Relaxed structures: HfIr on amorphous HfSiO4

The learned potential PET-MAD made the oxide and the electrode by melting and quenching. DFT then relaxed the atoms toward forces of 0.1 eV/Å.

A periodic stack of oxide and electrode (Hf52Ir33O76Si19), relaxed in r2SCAN:
180
Lattice="10.5 0 0 0 10.5 0 0 0 26.6675" pbc="T T T"
Hf 3.779 8.642 0.078
O 6.651 3.024 0.248
O 7.357 7.732 0.16
O 0.547 1.528 0.331
Si 9.635 2.317 0.512
O 5.642 9.679 0.718
O 1.902 9.7 0.844
Hf 5.685 1.4 1.233
O 0.308 7.086 1.16
Si 7.025 8.91 1.227
O 3.893 7.184 1.345
Hf 10.356 9.01 1.269
O 8.435 9.741 1.322
O 5.904 5.459 1.391
O 3.76 1.22 1.83
O 8.928 2.382 1.978
Hf 7.248 4.134 1.996
O 8.853 5.386 2.043
Si 4.511 5.897 2.103
O 3.442 4.692 2.322
Si 10.037 6.383 2.392
O 5.595 2.92 2.553
O -0.001 0.003 2.72
O 6.805 0.694 2.658
O 6.81 8.26 2.715
Hf 1.989 0.407 2.775
O 9.38 7.829 2.989
Hf 3.681 2.901 3.173
Hf 8.65 0.719 3.352
O 0.602 5.986 3.532
O 4.96 6.401 3.59
Si 7.981 8.12 3.82
O 2.826 9.413 3.806
O 7.195 4.381 3.986
O 8.206 9.465 4.688
O 7.792 6.883 4.828
O 1.387 0.898 4.987
O 9.06 1.541 5.056
O 3.766 2.191 5.053
Si 4.501 6.388 5.104
Si 7.299 5.384 5.186
O 3.193 5.474 5.312
Hf 1.279 5.906 5.324
Si 2.932 8.882 5.313
O 0.3 4.124 5.545
O 4.272 7.942 5.566
O 1.691 7.935 5.835
Si 2.715 1.298 5.867
O 5.778 5.635 5.891
O 3.325 10.243 6.251
O 8.239 4.822 6.377
Hf 10.451 1.534 6.459
Si 9.804 4.563 6.752
O 2.007 2.046 7.129
O 0.005 6.045 7.058
Hf 8.167 9.411 7.062
O 9.909 3.242 7.718
Hf 5.727 5.454 8.078
Hf 4.427 9.454 8.075
Hf 1.021 7.757 8.261
Ir 10.173 10.299 8.436
Ir 6.707 0.283 8.622
Ir 6.61 7.843 8.763
Ir 3.675 6.975 9.043
Hf 1.763 2.823 9.152
Hf 8.886 2.218 9.393
Ir 2.316 9.689 9.623
Ir 6.775 3.857 9.707
Ir 3.923 4.275 9.723
Hf 8.605 6.349 9.768
Ir 1.474 5.604 10.032
Hf 8.119 9.45 10.375
Ir 10.483 8.182 10.614
Ir 4.922 9.503 10.637
Ir 3.201 1.474 10.78
Hf 5.682 6.435 10.969
Hf 5.927 1.464 11.057
Hf 0.468 0.407 11.238
Ir 0.011 3.39 11.371
Hf 2.687 7.702 11.372
Ir 8.509 1.301 11.936
Hf 2.581 4.203 12.014
Hf 7.984 4.19 12.009
Ir 5.216 3.807 12.134
Hf 0.1 6.138 12.398
Ir 8.057 6.898 12.389
Ir 6.855 9.617 12.623
Ir 4.956 7.945 12.948
Hf 3.698 10.356 12.978
Ir 1.76 1.862 13.215
Ir 1.265 8.98 13.285
Ir 3.064 6.183 13.984
Hf 9.213 9.124 13.986
Hf 9.709 2.206 14.086
Hf 5.629 5.589 14.132
Ir 7.074 3.169 14.263
Ir 0.794 4.441 14.368
Hf 3.852 2.937 14.525
Hf 6.781 0.696 14.56
Hf 8.776 5.279 15.044
Ir 6.837 7.885 14.976
Hf 1.678 0.315 15.391
Hf 1.051 7.128 15.395
Ir 4.291 0.529 15.557
Hf 4.223 8.387 15.561
Ir 9.443 0.317 16.14
Ir 5.679 4.053 16.465
Ir 9.176 7.662 16.548
Hf 3.347 5.381 16.646
Hf 8.041 2.472 16.927
Hf 0.695 3.766 16.882
Hf 7.371 9.603 17.102
Ir 3.196 2.684 17.212
Hf 6.557 6.348 17.207
Ir 8.901 4.959 17.547
Ir 5.784 1.213 17.609
Ir 0.967 1.087 17.734
Ir 0.7 6.329 17.807
Ir 2.945 7.862 17.854
Hf 0.41 9.063 18.22
Hf 3.354 0 18.271
Hf 5.033 3.326 18.875
O 6.239 6.739 19.214
O 7.38 9.33 19.176
Si 6.8 8.052 19.973
Hf 6.123 0.383 20.114
O 4.092 0.54 20.352
Hf 4.307 6.729 20.355
O 10.255 9.195 20.418
O 5.165 4.72 20.582
O 5.417 8.589 20.622
O 6.089 2.363 20.716
O 2.439 6.013 20.669
O 7.995 7.513 20.911
Si 9.486 7.988 21.179
O 10.336 6.658 21.267
O 1.897 0.306 21.528
Si 6.104 3.772 21.553
O 7.666 4.271 21.633
Si 3.31 1.045 21.681
O 9.853 1.742 21.691
Si 1.224 5.936 21.662
O 7.307 10.138 21.81
O 2.983 2.613 21.917
O 0.685 4.379 21.882
Hf 0.166 10.489 22.206
Hf 9.265 3.437 22.336
O 4.34 6.803 22.402
O 9.367 8.742 22.719
O 4.178 0.58 23.009
O 5.576 3.553 23.041
O 1.605 6.639 23.115
Si 7.731 9.29 23.085
Hf 1.849 3.377 23.351
O 7.138 7.91 23.648
O 1.225 9.558 23.77
O 7.998 2.468 23.866
O 10.27 3.875 24.126
O 10.233 0.984 24.169
O 2.914 4.593 24.241
Hf 3.718 6.425 24.154
O 7.882 10.302 24.349
Si 3.883 1.034 24.536
O 2.378 1.78 24.534
Si 8.677 1.179 24.627
Hf 0.702 7.764 24.598
Hf 6.27 3.507 24.904
O 5.363 5.324 25.003
O 7.891 4.942 25.057
O 10.028 6.265 25.215
Hf 6.734 6.836 25.237
O 5.045 1.839 25.298
Si 9.518 4.755 25.306
O 4.929 7.772 25.325
O 2.429 7.574 25.481
O 3.392 10.312 25.493
Hf 1.278 0.223 25.596
O 10.417 9.184 25.928
O 8.629 1.462 26.203
O 9.746 3.86 26.637

A periodic stack of oxide and electrode (Hf52Ir33O76Si19), relaxed in r2SCAN:
180
Lattice="10.5 0 0 0 10.5 0 0 0 26.5535" pbc="T T T"
O 0.744 3.824 0.349
Hf 9.481 4.679 0.342
O 2.873 5.273 0.31
O 8.911 0.912 0.593
O 9.989 8.762 0.779
O 4.679 0.303 0.869
O 3.134 2.545 0.921
Si 2.227 3.953 1.001
Hf 5.181 8.706 0.952
O 7.095 9.014 0.959
Hf 1.142 9.985 0.961
Hf 8.365 7.653 1.537
O 6.296 6.66 1.659
O 5.413 3.95 1.753
Si 9.374 1.635 1.94
O 9.028 3.216 1.891
O 9.157 5.7 2.122
O 0.409 1.155 2.156
Hf 4.859 2.093 2.186
O 3.874 8.297 2.383
Si 5.788 5.356 2.512
O 1.999 4.271 2.585
O 6.432 1.027 2.858
O 1.949 9.992 2.954
O 8.829 8.232 3.35
O 8.878 1.276 3.483
O 7.013 4.872 3.466
O 4.53 5.812 3.466
Si 3.064 8.95 3.568
Hf 8.842 4.437 3.665
O 4.243 2.277 4.016
Si 7.384 0.878 4.139
Si 1.453 4.235 4.094
Hf 0.765 0.815 4.215
O 0.601 2.869 4.349
O 0.243 5.347 4.379
O 2.174 7.988 4.547
O 4.09 9.713 4.582
Si 8.883 8.923 4.805
O 7.576 9.937 4.86
Si 4.128 5.446 4.987
O 10.179 9.906 4.962
O 2.692 4.628 5.055
O 7.016 2.01 5.248
O 2.219 0.739 5.549
O 5.294 4.552 5.59
O 8.502 4.772 5.704
Hf 5.207 2.622 5.779
O 8.986 7.746 5.917
O 3.931 6.746 5.953
Si 3.506 10.376 5.95
Si 2.608 7.651 6.079
Hf 9.971 6.04 6.174
O 4.674 0.706 6.678
O 1.376 6.941 6.826
O 3.002 9.068 6.899
Hf 7.817 4.185 7.887
Ir 10.486 4.243 8.192
Ir 5.34 3.615 8.462
Hf 5.534 1.054 8.667
Hf 2.668 3.225 8.842
Hf 1.018 6.487 8.911
Hf 2.494 9.515 9.2
Hf 8.773 0.194 9.414
Ir 0.963 1.215 9.448
Hf 8.282 7.346 9.824
Ir 0.066 8.69 9.843
Ir 6.55 9.316 9.764
Ir 7.433 2.439 10.039
Ir 6.907 5.141 10.245
Ir 3.616 1.073 10.379
Hf 9.608 4.113 10.578
Ir 1.859 4.891 10.733
Hf 4.372 6.28 10.698
Hf 5.026 3.132 11.277
Ir 4.088 8.983 11.251
Ir 9.576 1.407 11.641
Hf 1.664 2.441 11.674
Ir 1.434 10.238 11.713
Ir 6.523 7.63 11.85
Hf 6.484 0.111 12.022
Hf 1.652 7.535 12.035
Ir 8.523 5.771 12.348
Hf 9.49 9.218 12.403
Hf 7.835 3.015 12.957
Ir 5.987 5.164 12.985
Ir 3.149 5.37 12.981
Hf 3.452 0.319 13.406
Hf 0.163 4.518 13.516
Hf 4.412 7.748 13.637
Ir 5.413 2.262 13.785
Ir 10.014 7.145 14.026
Ir 8.253 0.424 14.125
Ir 2.566 2.958 14.083
Hf 0.331 1.148 14.199
Ir 1.602 9.08 14.316
Hf 7.428 8.275 14.368
Ir 5.611 10.165 14.775
Hf 7.818 5.274 15.076
Hf 1.946 6.469 15.123
Hf 4.586 4.558 15.217
Ir 9.251 3.078 15.493
Ir 5.485 7.277 16.059
Ir 3.875 1.708 16.177
Hf 6.65 2.027 16.193
Hf 10.239 8.671 16.204
Ir 1.516 0.355 16.383
Hf 1.521 3.349 16.401
Ir 10.098 5.731 16.574
Ir 7.792 9.77 16.709
Ir 2.529 8.242 16.927
Hf 4.631 9.746 17.163
Hf 9.634 1.015 17.312
Ir 3.135 5.432 17.355
Ir 6.09 4.976 17.565
Hf 7.62 7.2 17.574
Hf 8.507 3.946 17.985
Hf 4.24 3.16 18.212
Hf 1.024 6.819 18.471
Ir 7.421 1.561 18.578
Ir 6.372 9.059 18.878
Hf 4.587 6.98 19.064
O 0.703 0.946 19.733
O 0.519 8.554 19.822
O 8.502 4.801 20.05
O 5.089 2.79 20.225
O 2.645 2.585 20.287
Hf 6.5 4.304 20.367
O 0.198 6.186 20.382
O 0.153 3.507 20.484
Si 0.552 10.016 20.521
Si 1.096 2.225 20.722
O 2.959 7.125 20.667
Si 9.881 4.883 20.894
O 5.197 5.765 20.862
Si 3.943 2.333 21.285
O 9.663 10.184 21.325
O 1.783 9.616 21.572
Hf 1.153 7.561 21.698
O 4.034 0.853 21.852
O 1.076 1.727 22.232
O 7.116 3.708 22.166
O 7.639 7.845 22.247
Hf 3.811 6.239 22.268
O 3.893 3.53 22.426
O 1.704 5.588 22.4
O 9.705 5.121 22.525
O 4.957 8.005 22.605
Hf 8.696 9.409 22.789
O 7.073 0.112 22.948
Hf 3.404 9.733 22.902
O 10.295 8.094 23.195
Si 6.401 7.62 23.262
O 2.634 7.746 23.337
Si 0.577 5.115 23.485
O 6.334 6.083 23.751
Hf 7.063 4.258 24.011
Si 3.931 3.643 24.084
O 0.654 3.686 24.103
O 2.252 0.08 24.176
O 3.598 5.254 24.185
Hf 0.935 1.767 24.253
Si 6.322 10.286 24.331
O 9.455 1.54 24.542
O 6.633 8.662 24.512
O 4.719 10.462 24.474
O 5.422 3.383 24.616
O 2.922 2.579 24.731
O 0.691 6.122 24.778
O 9.123 9.632 24.935
Hf 10.252 7.915 25.386
O 7.04 0.673 25.474
O 8.306 3.999 25.52
Hf 2.818 6.727 25.518
Si 8.658 0.606 25.575
Hf 3.352 0.844 25.987
O 4.379 7.77 25.99
O 1.587 8.245 26.128
O 1.172 0.946 26.193
O 9.01 6.621 26.275

A periodic stack of oxide and electrode (Hf52Ir33O76Si19), relaxed in r2SCAN:
180
Lattice="10.5 0 0 0 10.5 0 0 0 26.218" pbc="T T T"
Hf 7.919 2.852 0.185
O 3.434 5.435 0.331
O 7.815 10.086 0.44
Hf 1.018 2.354 0.488
Hf 10.038 6.383 0.508
O 0.993 7.784 0.76
Si 1.913 9.113 0.757
O 9.603 2.169 0.944
O 8.624 7.445 1.184
Si 4.937 8.845 1.224
O 5.347 7.286 1.368
O 3.343 8.878 1.531
O 1.241 10.422 1.582
Hf 4.262 5.83 2.019
O 2.224 2.703 2.086
O 10.398 5.18 2.073
Hf 8.076 9.052 2.191
O 7.388 3.104 2.28
O 5.879 9.616 2.3
O 4.663 3.724 2.721
O 9.858 9.294 2.978
Si 3.438 2.582 3.078
Si 0.57 10.318 3.117
O 4.317 1.261 3.178
Si 6.274 3.797 3.23
O 6.245 5.446 3.168
O 3.05 6.235 3.492
O 10.445 1.235 3.602
Si 10.177 5.319 3.638
O 7.378 7.868 3.663
O 7.598 0.459 3.76
Hf 8.701 2.028 4.027
O 8.624 5.453 4.046
Hf 5.559 0.088 4.107
Si 7.279 6.378 4.161
O 0.53 6.541 4.249
O 1.738 9.873 4.16
O 0.169 3.891 4.38
O 2.846 2.907 4.574
O 4.305 9.162 4.558
O 6.691 3.184 4.656
Si 2.062 6.436 4.769
Si 2.831 9.254 5.189
Si 1.53 3.626 5.287
O 6.687 6.308 5.631
O 2.385 7.754 5.63
O 2.086 5.097 5.71
O 5.324 1.077 5.924
O 8.688 2.065 6.016
O 1.314 2.569 6.489
O 2.958 10.182 6.542
Hf 6.657 2.534 6.678
Hf 3.446 1.776 6.893
O 4.749 3.374 6.968
Hf 6.897 6.512 7.572
Hf 9.992 2.202 7.912
Ir 7.771 4.096 8.518
Hf 3.472 9.506 8.559
Ir 9.469 6.221 8.657
Hf 4.734 4.009 8.943
Ir 4.696 6.756 8.931
Ir 8.79 0.135 9.197
Ir 1.156 0.432 9.197
Ir 1.766 3.276 9.31
Hf 2.222 5.951 9.336
Ir 3.805 1.493 9.367
Ir 6.056 10.321 9.516
Ir 7.798 8.167 9.56
Hf 0.02 8.427 9.931
Hf 7.308 2.199 10.222
Hf 10.05 4.458 10.378
Hf 6.905 5.566 10.581
Ir 2.684 8.391 10.81
Hf 5.495 8.22 11.043
Ir 9.895 1.949 11.062
Ir 4.037 5.796 11.445
Hf 1.556 0.358 11.7
Hf 4.985 0.786 11.725
Hf 2.598 3.598 11.72
Hf 8.421 9.877 11.679
Ir 9.042 6.565 11.787
Ir 5.561 3.452 11.98
Hf 1.591 6.588 12.463
Ir 0.104 8.825 12.732
Ir 0.233 4.48 12.948
Ir 6.301 6.294 13.105
Hf 7.953 4.159 13.176
Ir 7.62 1.471 13.319
Ir 6.36 9.297 13.264
Hf 3.422 9.009 13.485
Ir 3.247 1.821 13.635
Hf 10.367 2.071 13.871
Ir 3.86 6.386 14.149
Hf 9.521 6.723 14.386
Ir 1.375 10.455 14.494
Hf 8.987 9.933 14.734
Hf 5.326 0.754 14.801
Hf 4.956 4.025 14.86
Hf 1.893 4.682 15.015
Ir 1.475 7.744 14.955
Hf 6.393 7.822 15.388
Ir 9.773 4.169 15.642
Hf 7.798 2.314 15.835
Ir 7.243 5.258 15.758
Ir 3.603 9.477 16.134
Hf 2.629 1.546 16.316
Ir 10.34 1.198 16.777
Hf 3.761 6.855 16.854
Ir 5.43 2.235 16.98
Ir 1.093 6.273 17.126
Ir 8.302 9.302 17.057
Ir 3.392 4.141 17.185
Hf 0.716 9.123 17.232
Hf 8.894 6.432 17.614
Hf 5.674 10.047 17.716
Hf 0.59 3.591 17.94
Ir 8.447 3.649 18.085
Ir 6.414 7.31 18.05
Hf 5.981 4.705 18.263
Hf 8.816 1.005 18.81
O 0.433 8.651 19.25
Si 0.709 6.222 19.412
O 4.96 10.4 19.503
O 9.536 6.473 19.64
O 0.604 4.546 19.811
O 8.418 9.329 19.945
O 2.36 10.427 20.05
Si 7.1 8.224 20.198
O 6.235 4.663 20.324
Si 9.976 9.191 20.427
Si 3.805 9.773 20.42
O 10.346 0.347 20.486
Hf 8.261 5.025 20.505
O 3.746 8.164 20.465
O 1.577 2.421 20.669
Si 1.384 0.869 20.901
O 1.449 6.527 20.941
O 3.384 4.713 21.23
O 7.56 6.946 21.223
Hf 1.478 4.261 21.613
O 6.46 9.06 21.559
O 5.49 2.23 21.839
O 7.903 1.07 21.94
O 10.02 8.494 21.863
O 4.076 10.328 21.921
Hf 5.128 4.115 21.956
Hf 3.378 6.958 21.979
O 8.097 3.737 22.11
O 10.138 5.241 22.327
Hf 6.005 0.466 22.468
O 5.101 6.097 22.493
O 1.583 0.578 22.563
O 10.153 2.258 22.649
Si 8.528 2.284 22.733
Hf 0.445 7.089 22.896
O 2.067 8.307 22.906
Hf 6.481 7.481 23.04
O 1.875 3.142 23.348
O 2.138 5.752 23.358
Si 0.969 1.805 23.497
O 4.567 8.279 23.471
O 7.311 5.768 23.693
Hf 3.256 9.734 23.789
O 4.54 3.73 24.025
Hf 8.87 4.839 24.012
O 4.389 0.992 24.136
O 6.854 0.304 24.254
O 8.332 2.726 24.33
O 10.037 6.518 24.622
O 7.285 8.318 24.637
Hf 2.7 4.502 24.947
O 0.761 1.34 24.986
Si 4.604 2.361 25.017
Si 6.878 9.682 25.402
O 2.287 9.58 25.491
O 3.176 2.634 25.792
O 0.935 4.145 25.827
O 5.929 2.477 25.947
O 5.319 9.454 25.988
O 8.591 4.686 26.067

A periodic stack of oxide and electrode (Hf52Ir33O76Si19), relaxed in r2SCAN:
180
Lattice="10.5 0 0 0 10.5 0 0 0 26.4257" pbc="T T T"
O 3.26 0.394 0.071
Hf 4.41 2.069 0.111
O 3.352 3.75 0.076
O 8.701 2.741 0.209
Hf 3.129 5.819 0.158
O 5.035 6.184 0.236
Si 10.101 1.991 0.335
O 8.955 6.625 0.544
O 9.846 0.401 0.62
O 1.211 4.943 0.902
O 6.157 2.211 0.983
Hf 0.299 6.731 1.202
Si 7.509 3.015 1.267
O 6.589 7.96 1.331
O 7.285 4.574 1.351
O 9.883 8.653 1.579
O 1.653 9.893 1.577
O 0.359 2.441 1.735
O 2.45 7.119 1.772
Si 0.096 10.073 1.818
Si 3.063 0.13 1.944
O 3.27 1.816 1.979
Hf 2.17 3.56 1.969
O 4.425 9.796 2.06
Hf 7.819 6.238 2.235
O 3.477 4.995 2.457
O 8.157 2.383 2.712
O 9.865 6.043 2.929
O 6.963 0.024 3
Si 3.217 6.502 3.099
Hf 5.726 8.905 3.215
O 10.415 0.263 3.28
O 4.579 7.245 3.449
O 2.662 0.081 3.741
Si 7.264 1.387 3.724
O 1.14 3.853 3.724
O 7.68 7.834 3.674
Hf 10.184 2.385 3.823
O 7.148 5.206 3.9
O 2.091 6.419 4.273
O 6.203 2.208 4.558
O 8.552 1.077 4.79
O 9.291 3.952 4.819
Hf 0.414 5.543 4.754
O 10.224 8.317 4.808
O 4.982 9.74 4.886
Si 8.656 7.897 4.963
Si 3.612 0.015 5.112
Hf 0.787 10.096 5.14
Si 7.964 4.864 5.204
O 0.846 1.675 5.313
O 8.822 6.32 5.555
O 3.852 1.51 5.777
O 7.898 9.047 5.877
Si 8.334 0.12 6.122
O 2.477 9.781 6.052
Hf 5.552 2.686 6.442
O 4.095 4.077 6.441
O 0.99 4.453 6.396
Hf 2.333 2.856 6.503
O 7.185 4.188 6.473
O 9.853 10.353 6.697
O 7.231 0.949 6.94
Hf 0.792 4.845 8.436
Hf 4.132 5.087 8.376
Hf 9.36 9.057 8.479
Hf 7.544 4.356 8.716
Ir 2.221 6.902 8.684
Hf 7.171 0.998 9.015
Ir 2.701 2.711 8.976
Ir 9.1 6.444 9.06
Ir 5.253 2.759 9.233
Hf 4.281 8.386 9.277
Ir 6.229 6.455 9.652
Ir 10.492 2.805 9.944
Ir 0.664 8.404 10.117
Hf 1.516 0.461 10.179
Ir 6.667 9.27 10.163
Ir 9.268 0.085 10.588
Ir 7.927 2.755 10.779
Hf 2.69 6.46 11.216
Hf 8.712 7.861 11.188
Hf 4.74 0.858 11.25
Hf 9.757 4.962 11.27
Hf 5.775 4.333 11.429
Hf 2.193 3.378 11.538
Ir 3.154 9.024 11.586
Hf 5.619 7.668 11.974
Hf 10.15 1.791 12.458
Ir 2.271 0.944 12.668
Hf 7.463 10.28 12.77
Hf 0.612 8.948 12.857
Ir 6.364 2.061 13.118
Ir 8.091 4.188 13.125
Ir 1.029 5.886 13.098
Ir 3.792 4.978 13.272
Ir 8.896 7.069 13.567
Ir 4.629 10.11 13.598
Ir 1.349 3.281 14.151
Hf 3.615 7.5 14.252
Hf 3.993 2.398 14.371
Ir 6.462 8.206 14.4
Hf 6.288 5.426 14.555
Ir 0.166 0.453 14.716
Hf 9.779 4.997 15.034
Hf 8.328 2.161 15.111
Ir 0.626 7.614 15.2
Hf 2.684 10.142 15.392
Ir 6.369 0.268 15.537
Hf 8.794 9.179 15.607
Hf 2.215 5.253 15.879
Ir 5.981 3.087 16.135
Ir 7.944 6.619 16.473
Hf 1.324 2.167 16.667
Ir 4.732 5.701 16.656
Ir 2.941 7.838 16.767
Hf 5.587 8.415 16.8
Ir 3.942 1.247 17.125
Ir 0.713 9.509 17.204
Ir 9.405 0.975 17.32
Ir 8.97 3.719 17.287
Hf 10.294 6.872 17.653
Hf 6.851 1.309 17.822
Ir 1.178 4.342 18.013
Hf 6.767 4.82 18.032
Hf 3.847 3.611 18.224
Hf 2.756 9.738 18.751
Si 9.521 9.914 19.079
O 9.96 8.17 19.465
Ir 2.358 1.786 19.598
Hf 10.324 2.292 19.556
O 5.547 3.731 19.569
O 7.928 9.688 19.657
O 6.549 1.313 20.016
O 10.136 0.311 20.393
O 1.877 8.871 20.528
Si 0.558 7.896 20.666
Si 6.049 2.732 20.768
O 9.948 3.738 20.807
O 0.708 6.323 20.814
Si 6.969 10.355 20.765
O 5.697 9.322 20.93
O 7.262 3.519 21.464
Hf 1.195 0.044 21.813
O 5.051 2.218 21.908
Hf 3.084 2.588 21.983
O 10.373 8.661 21.97
O 7.496 0.32 22.205
O 3.555 4.665 22.154
Hf 0.161 4.871 22.188
O 4.693 7.195 22.331
Si 5.724 8.458 22.34
O 7.269 8.052 22.566
O 8.829 5.758 22.68
O 2.728 0.775 22.991
Si 4.355 5.738 23.037
O 0.003 1.066 23.092
O 1.406 3.349 23.112
Hf 9.106 7.674 23.169
Hf 7.496 4.206 23.256
O 5.266 9.585 23.449
O 0.658 6.531 23.488
O 9.542 3.596 23.636
O 5.747 5.157 23.614
Si 0.195 2.469 23.836
O 2.25 8.71 23.874
Hf 6.668 0.759 23.987
O 7.13 2.613 24.283
O 3.249 6.185 24.315
Si 1.865 7.203 24.291
Hf 3.642 10.004 24.652
O 4.821 1.273 24.763
O 9.595 8.457 24.877
O 6.983 7.629 25.332
O 0.489 2.239 25.446
O 7.5 10.36 25.492
O 4.511 8.577 25.829
O 1.552 7.065 25.885
Si 5.706 7.611 26.318
Hf 8.353 8.772 26.296

A periodic stack of oxide and electrode (Hf52Ir33O76Si19), relaxed in r2SCAN:
180
Lattice="10.5 0 0 0 10.5 0 0 0 27.1192" pbc="T T T"
O 3.571 0.622 0.023
Hf 8.072 6.096 0.047
O 1.21 9.674 0.06
O 4.116 8.279 0.334
O 9.661 2.45 0.419
O 6.647 4.843 1.015
Si 5.455 3.716 1.077
O 3.999 4.51 1.187
O 9.044 10.232 1.177
Hf 0.557 6.553 1.429
O 2.672 6.514 1.633
O 9.376 5.493 1.74
Si 1.383 9.68 1.672
O 7.523 7.36 1.8
Si 4.317 8.874 1.898
O 5.672 9.749 1.941
Hf 9.553 1.548 2.103
O 1.347 4.421 2.159
O 0.463 8.449 2.21
O 2.9 9.604 2.225
Si 2.857 5.02 2.267
Hf 7.588 9.336 2.292
O 5.716 2.853 2.413
O 0.821 0.512 2.45
O 7.711 1.117 2.949
Hf 7.51 5.697 3.102
O 4.503 7.796 3.087
O 8.055 3.64 3.306
Si 6.896 2.46 3.478
O 0.734 6.441 3.538
O 10.482 2.437 3.736
Hf 10.386 4.566 3.738
O 3.424 4.923 3.758
O 8.497 8.843 3.925
O 6.115 5.873 4.41
O 8.973 5.949 4.358
Hf 1.411 1.123 4.488
Hf 10.153 7.896 4.534
O 3.29 1.506 4.598
O 6.229 2.316 4.929
Hf 4.649 7.06 4.881
O 1.196 4.352 5.207
O 0.733 9.706 5.155
Si 2.726 4.861 5.3
O 3.001 6.385 5.749
Hf 4.571 2.115 6.03
O 3.65 3.84 6.094
O 5.179 8.455 6.132
O 10.056 7.41 6.367
O 1.299 1.258 6.486
O 2.881 9.687 6.456
Si 1.27 9.981 6.824
O 5.178 0.399 7.132
Si 4.355 9.467 7.1
Hf 9.785 7.619 8.32
Hf 1.623 1.76 8.562
O 4.136 8.801 8.575
Hf 6.451 1.332 8.918
Ir 4.144 2.915 8.946
Ir 0.247 9.951 8.884
Hf 9.498 4.227 9.012
Ir 5.704 5.16 9.365
Ir 9.338 1.566 9.667
Hf 5.696 7.785 9.653
Ir 8.09 9.526 9.769
Ir 8.07 6.467 10.066
Hf 3.332 5.268 10.244
Hf 2.582 9.135 10.189
Ir 0.44 6.083 10.327
Ir 1.131 3.461 10.439
Ir 7.468 3.556 10.386
Ir 2.944 1.259 10.848
Ir 5.514 10.418 10.868
Hf 10.025 8.476 11.269
Hf 5.073 2.739 11.419
Hf 0.467 0.837 11.609
Hf 7.789 1.142 11.8
Ir 4.338 7.863 11.999
Hf 9.525 4.106 12.063
Hf 6.395 5.655 12.084
Hf 7.058 8.666 12.305
Hf 1.778 6.461 12.559
Ir 9.036 6.594 12.717
Ir 3.98 5.025 12.873
Ir 1.587 9.109 12.875
Hf 2.079 3.156 13.011
Hf 3.911 10.434 13.047
Ir 7.068 3.148 13.463
Ir 9.25 10.099 13.492
Ir 4.46 2.432 14.034
Ir 0.298 4.764 14.441
Hf 9.454 2.152 14.541
Hf 10.44 7.712 14.823
Ir 7.632 7.823 14.759
Hf 8.177 5.133 14.937
Hf 4.9 7.959 14.851
Hf 6.636 0.615 15.111
Ir 5.478 5.432 15.133
Hf 1.25 0.157 15.194
Hf 2.728 5.473 15.522
Ir 1.935 2.644 15.659
Ir 3.912 0.354 15.78
Ir 2.431 8.331 15.765
Ir 9.084 9.717 16.25
Hf 4.946 3.191 16.483
Ir 7.999 2.301 16.696
Ir 6.38 9.065 16.856
Ir 0.653 6.412 17.057
Hf 10.406 3.873 17.18
Hf 8.524 7.236 17.366
Ir 7.425 4.743 17.472
Ir 10.482 1.21 17.688
Hf 5.125 6.116 17.836
Ir 2.832 4.353 17.872
Hf 0.779 9.07 17.867
Ir 5.419 1.109 18.039
Hf 4.041 9.247 17.978
Hf 2.605 1.731 18.144
Hf 7.894 0.258 18.324
Ir 2.801 7.072 18.541
Hf 5.625 3.184 19.51
O 8.779 7.324 19.48
O 5.508 5.446 19.87
O 0.019 9.331 19.874
Hf 7.555 5.661 20.016
Hf 0.264 0.867 20.437
O 2.092 1.72 20.381
Si 9.584 8.221 20.584
O 7.363 3.66 20.706
Hf 3.535 5.551 20.725
O 4.064 3.366 20.952
O 9.546 2.191 21.243
O 9.499 4.891 21.309
O 1.684 5.2 21.421
O 8.488 9.055 21.444
O 0.018 7.279 21.463
Si 3.159 2.13 21.553
Si 8.702 3.468 21.626
O 7.187 6.804 21.603
O 4.022 0.821 21.879
Si 0.291 5.769 21.942
O 5.95 9.214 22.029
Si 7.237 8.281 22.2
O 0.426 0.059 22.419
O 4.418 5.957 22.539
O 2.415 2.512 22.931
O 6.59 1.592 23.039
Hf 5.286 0.173 23.154
O 8.238 3.586 23.179
O 0.213 5.89 23.558
O 7.555 8.214 23.797
Si 6.883 2.941 23.886
O 5.566 3.907 23.87
Si 4.457 5.146 23.925
Si 0.595 10.297 23.972
O 2.87 4.723 24.146
Si 2.156 3.283 24.328
O 2.153 10.311 24.453
O 0.59 3.312 24.607
O 0.029 8.807 24.602
O 4.606 0.952 24.945
O 5.26 9.045 24.858
O 10.145 0.679 25.072
Hf 0.55 6.893 25.176
Si 6.782 8.489 25.194
O 7.52 2.604 25.329
O 4.69 5.852 25.383
O 2.47 7.718 25.403
Hf 9.443 3.015 25.643
O 2.878 2.731 25.683
Hf 3.42 9.645 25.8
O 9.129 4.954 25.969
O 7.71 9.56 26.002
O 6.869 7.145 26.079
Si 4.102 1.834 26.214
Hf 9.65 9.671 26.378
O 1.404 5.849 26.708
Hf 3.375 6.484 26.69
O 9.785 7.492 26.831
O 5.236 2.759 26.923
